Relaxed structures: I4/mmm Rb2HgO2(101) on Cc Ga2Se3(010)

4 cells of Rb2HgO2(101) on 3 of Ga2Se3(010), with [1-1-1] along [101]; the film is strained by +3.9% and +0.3% in the plane and −1.6% along its normal. The learned potential PET-MAD placed the film on the substrate, for up to three pairs of terminations. DFT then relaxed up to 6 Å on each side of the interface, with the rest of the substrate held and the rest of the film rigid, and the same atoms of each slab alone.

The interface (48 Ga, 20 Hg, 40 O, 40 Rb and 72 Se atoms), relaxed in r2SCAN+rVV10:
220
Lattice="4.5158 6.3271 0 -15.4574 6.3271 0 0 0 56" pbc="T T F"
Se -11.115 5.337 7.019
Se -4.457 5.337 7.019
Se 2.2 5.337 7.019
Se 0.116 2.292 7.171
Se -8.683 8.619 7.171
Se -2.026 8.619 7.171
Ga -9.167 6.401 7.626
Ga -2.509 6.401 7.626
Ga 4.149 6.401 7.626
Se -3.367 2.235 9.004
Se -12.166 8.562 9.004
Se -5.508 8.562 9.004
Ga -1.055 2.98 9.107
Ga -12.035 6.078 9.087
Ga -5.377 6.078 9.087
Ga 1.281 6.078 9.087
Ga -9.855 9.307 9.107
Ga -3.197 9.307 9.107
Se -7.743 5.409 9.292
Se -1.085 5.409 9.292
Se -9.884 11.736 9.292
Ga -4.388 3.164 11.03
Ga -13.187 9.491 11.03
Ga -6.529 9.491 11.03
Se 0.042 2.112 11.12
Se -10.97 5.493 11.103
Se -4.313 5.493 11.103
Se 2.345 5.493 11.103
Se -8.757 8.439 11.12
Se -2.1 8.439 11.12
Se -3.293 2.11 12.964
Ga -1.078 3.166 13.028
Se -7.607 5.497 12.984
Se -0.95 5.497 12.984
Se -12.092 8.437 12.964
Se -5.434 8.437 12.964
Ga -9.878 9.492 13.028
Ga -3.22 9.492 13.028
Se -9.749 11.824 12.984
Se -11.105 5.426 14.846
Se -4.448 5.426 14.846
Se 2.21 5.426 14.846
Ga -8.762 6.134 14.921
Ga -2.104 6.135 14.921
Ga -10.904 12.462 14.921
Ga -4.362 2.971 14.993
Ga -13.162 9.298 14.993
Ga -6.504 9.298 14.993
Se -0.048 2.263 15.068
Se -8.847 8.59 15.068
Se -2.19 8.59 15.068
Se -3.208 2.333 16.93
Ga -12.135 6.329 16.886
Ga -5.478 6.329 16.886
Ga 1.18 6.329 16.886
Se -12.007 8.66 16.93
Se -5.35 8.66 16.93
Se -7.692 5.274 16.95
Se -1.035 5.274 16.95
Se -9.834 11.601 16.95
Se 0.121 2.333 18.816
Se -11.021 5.274 18.796
Se -4.364 5.274 18.796
Se 2.294 5.274 18.796
Se -8.678 8.66 18.816
Se -2.021 8.66 18.816
Ga -8.807 6.329 18.861
Ga -2.149 6.329 18.861
Ga 4.509 6.329 18.861
Se -3.377 2.263 20.678
Se -12.176 8.59 20.678
Se -5.518 8.59 20.678
Ga -1.033 2.971 20.754
Ga -12.091 6.135 20.826
Ga -5.433 6.134 20.826
Ga 1.224 6.134 20.826
Ga -9.833 9.298 20.754
Ga -3.175 9.298 20.754
Se -7.776 5.426 20.901
Se -1.119 5.426 20.901
Se -9.918 11.753 20.901
Ga -4.407 3.165 22.718
Ga 2.251 3.166 22.718
Ga -6.549 9.492 22.718
Se 0.036 2.11 22.783
Se -10.936 5.497 22.763
Se -4.279 5.497 22.763
Se 2.379 5.497 22.763
Se -8.763 8.437 22.783
Se -2.106 8.437 22.783
Se -3.267 2.06 24.594
Se -7.629 5.495 24.628
Se -0.939 5.496 24.62
Se -5.426 8.443 24.62
Se -9.836 11.842 24.608
Ga -7.695 3.159 24.72
Ga -1.07 3.174 24.7
Se -12.12 8.479 24.681
Ga -9.895 9.512 24.689
Se -4.321 5.31 26.369
Se -11.05 5.429 26.442
Ga -4.346 2.861 26.632
Ga -8.684 6.096 26.64
Ga -1.965 6.075 26.648
Ga -6.557 9.324 26.594
Ga -11.033 12.423 26.551
Se -0.067 2.246 26.731
Se -8.863 8.578 26.729
Se -2.161 8.55 26.747
Ga -13.208 9.397 26.703
Se 2.1 5.459 26.836
Ga -5.795 6.339 27.894
Ga -12.504 6.438 28.057
Se -5.277 8.564 28.439
Se -9.937 11.632 28.541
Se -3.195 2.261 28.58
Se -7.74 5.392 28.72
Se -12.128 8.615 28.702
Se -1.284 5.34 28.774
Ga 0.853 6.31 29.039
Rb -0.467 1.254 30.736
O 1.506 5.891 30.689
Rb -3.747 4.312 31.144
Rb -9.054 10.21 31.294
Rb -6.406 7.339 31.415
Hg 0.187 4.689 31.685
O -5.474 2.53 32.176
O -8.321 5.696 32.238
O -11.129 8.834 32.218
Hg -12.621 7.595 32.362
Hg -2.517 7.705 32.402
Hg -9.836 4.502 32.479
O -1.071 3.501 32.588
O -14.177 6.382 32.609
O -4.072 6.512 32.755
O -6.853 9.615 32.849
Rb -3.316 1.739 33.549
Rb -11.654 11.124 33.601
Rb -6.173 4.777 33.722
Rb -8.968 7.915 33.773
Rb 0.31 1.914 34.815
Rb -2.427 5.092 34.85
Rb -5.182 8.203 34.911
Rb -7.932 11.356 34.898
O 2.599 6.624 35.558
O -4.564 3.412 35.669
O -7.334 6.625 35.726
O -10.13 9.835 35.67
Hg -8.781 5.364 36.166
Hg 1.206 5.364 36.166
Hg -11.516 8.527 36.166
Hg -1.53 8.527 36.166
O -0.151 4.022 36.716
O -12.873 7.186 36.716
O -2.887 7.186 36.716
O -5.622 10.349 36.716
Rb -2.442 2.491 37.441
Rb -5.178 5.654 37.441
Rb -7.913 8.818 37.441
Rb -10.649 11.981 37.441
Rb 1.232 2.621 38.753
Rb -11.49 5.785 38.753
Rb -1.504 5.785 38.753
Rb -4.239 8.948 38.753
O -1.055 1.093 39.479
O -3.791 4.257 39.479
O -6.526 7.42 39.479
O -9.261 10.584 39.479
Hg -5.153 2.92 40.033
Hg -7.888 6.084 40.033
Hg 2.099 6.084 40.033
Hg -10.623 9.247 40.033
O -9.245 4.742 40.584
O 0.742 4.742 40.584
O -11.98 7.906 40.584
O -1.994 7.906 40.584
Rb -1.55 3.211 41.308
Rb -14.271 6.375 41.308
Rb -4.285 6.375 41.308
Rb -7.02 9.538 41.308
Rb -7.862 3.342 42.62
Rb 2.125 3.342 42.62
Rb -10.597 6.505 42.62
Rb -0.611 6.505 42.62
O -0.162 1.813 43.346
O -2.898 4.977 43.346
O -5.633 8.14 43.346
O -8.368 11.304 43.346
Hg -4.26 3.641 43.9
Hg -6.995 6.804 43.9
Hg 2.992 6.804 43.9
Hg -9.73 9.968 43.9
O -5.691 2.37 44.387
O -8.426 5.534 44.387
O 1.561 5.534 44.387
O -11.161 8.697 44.387
Rb -0.601 3.953 45.22
Rb -13.323 7.116 45.22
Rb -3.336 7.117 45.22
Rb -6.072 10.28 45.22
Rb -6.864 4.189 46.417
Rb -9.599 7.352 46.417
Rb 0.387 7.352 46.417
Rb -12.335 10.516 46.417
O 0.991 2.529 47.464
O -11.73 5.693 47.464
O -1.744 5.693 47.464
O -4.479 8.856 47.464
Hg -0.528 1.283 47.805
Hg -3.263 4.447 47.805
Hg -5.998 7.61 47.805
Hg -8.734 10.774 47.805
O -4.761 3.225 48.05
O -7.496 6.389 48.05
O 2.49 6.389 48.05
O -10.232 9.552 48.05
Rb -9.484 4.862 48.95
Rb 0.502 4.862 48.95
Rb -12.22 8.025 48.95
Rb -2.233 8.025 48.95

The strained slab of I4/mmm Rb2HgO2(101) alone (20 Hg, 40 O and 40 Rb atoms), relaxed in r2SCAN+rVV10:
100
Lattice="4.5158 6.3271 0 -15.4574 6.3271 0 0 0 32" pbc="T T F"
Rb -0.841 1 7.135
Rb -3.575 4.166 7.132
Rb -6.311 7.329 7.135
Rb -9.045 10.494 7.134
O -5.545 2.614 7.995
O -8.28 5.776 7.998
O 1.705 5.775 7.998
O -11.015 8.941 7.996
Hg -9.784 4.563 8.257
Hg 0.201 4.562 8.256
Hg -12.519 7.728 8.256
Hg -2.533 7.727 8.255
O -1.328 3.323 8.571
O -14.048 6.488 8.572
O -4.061 6.487 8.571
O -6.797 9.651 8.572
Rb -3.455 1.645 9.618
Rb -6.188 4.809 9.619
Rb -8.924 7.973 9.619
Rb -11.66 11.136 9.619
Rb 0.286 1.897 10.815
Rb -2.449 5.06 10.815
Rb -5.185 8.225 10.815
Rb -7.921 11.389 10.814
O -4.616 3.476 11.645
O -7.352 6.64 11.645
O 2.635 6.64 11.645
O -10.087 9.804 11.645
Hg -8.783 5.377 12.135
Hg 1.204 5.377 12.135
Hg -11.518 8.541 12.135
Hg -1.532 8.541 12.135
O -0.153 4.035 12.686
O -12.875 7.199 12.686
O -2.889 7.199 12.686
O -5.624 10.363 12.686
Rb -2.444 2.504 13.411
Rb -5.18 5.668 13.411
Rb -7.915 8.831 13.411
Rb -10.651 11.995 13.411
Rb 1.23 2.635 14.723
Rb -11.492 5.798 14.723
Rb -1.506 5.798 14.723
Rb -4.241 8.962 14.723
O -1.057 1.106 15.449
O -3.793 4.27 15.449
O -6.528 7.434 15.449
O -9.264 10.597 15.449
Hg -5.155 2.934 16.003
Hg -7.89 6.097 16.003
Hg 2.097 6.097 16.003
Hg -10.625 9.261 16.003
O -9.247 4.756 16.554
O 0.74 4.756 16.554
O -11.982 7.919 16.554
O -1.996 7.919 16.554
Rb -1.551 3.224 17.278
Rb -14.273 6.388 17.278
Rb -4.287 6.388 17.278
Rb -7.022 9.552 17.278
Rb -7.864 3.355 18.59
Rb 2.123 3.355 18.59
Rb -10.599 6.518 18.59
Rb -0.613 6.519 18.59
O -0.164 1.827 19.317
O -2.9 4.99 19.317
O -5.635 8.154 19.317
O -8.37 11.317 19.317
Hg -4.262 3.654 19.87
Hg -6.997 6.818 19.87
Hg 2.99 6.818 19.87
Hg -9.732 9.981 19.87
O -5.692 2.384 20.357
O -8.428 5.547 20.357
O 1.559 5.547 20.357
O -11.163 8.711 20.357
Rb -0.603 3.966 21.19
Rb -13.325 7.13 21.19
Rb -3.338 7.13 21.19
Rb -6.074 10.293 21.19
Rb -6.866 4.202 22.387
Rb -9.601 7.366 22.387
Rb 0.385 7.366 22.387
Rb -12.337 10.529 22.387
O 0.99 2.543 23.434
O -11.732 5.706 23.434
O -1.746 5.706 23.434
O -4.481 8.87 23.434
Hg -0.53 1.297 23.775
Hg -3.265 4.46 23.775
Hg -6 7.624 23.775
Hg -8.736 10.787 23.775
O -4.763 3.239 24.02
O -7.498 6.402 24.02
O 2.488 6.402 24.02
O -10.234 9.566 24.02
Rb -9.486 4.875 24.92
Rb 0.5 4.875 24.92
Rb -12.222 8.039 24.92
Rb -2.235 8.039 24.92
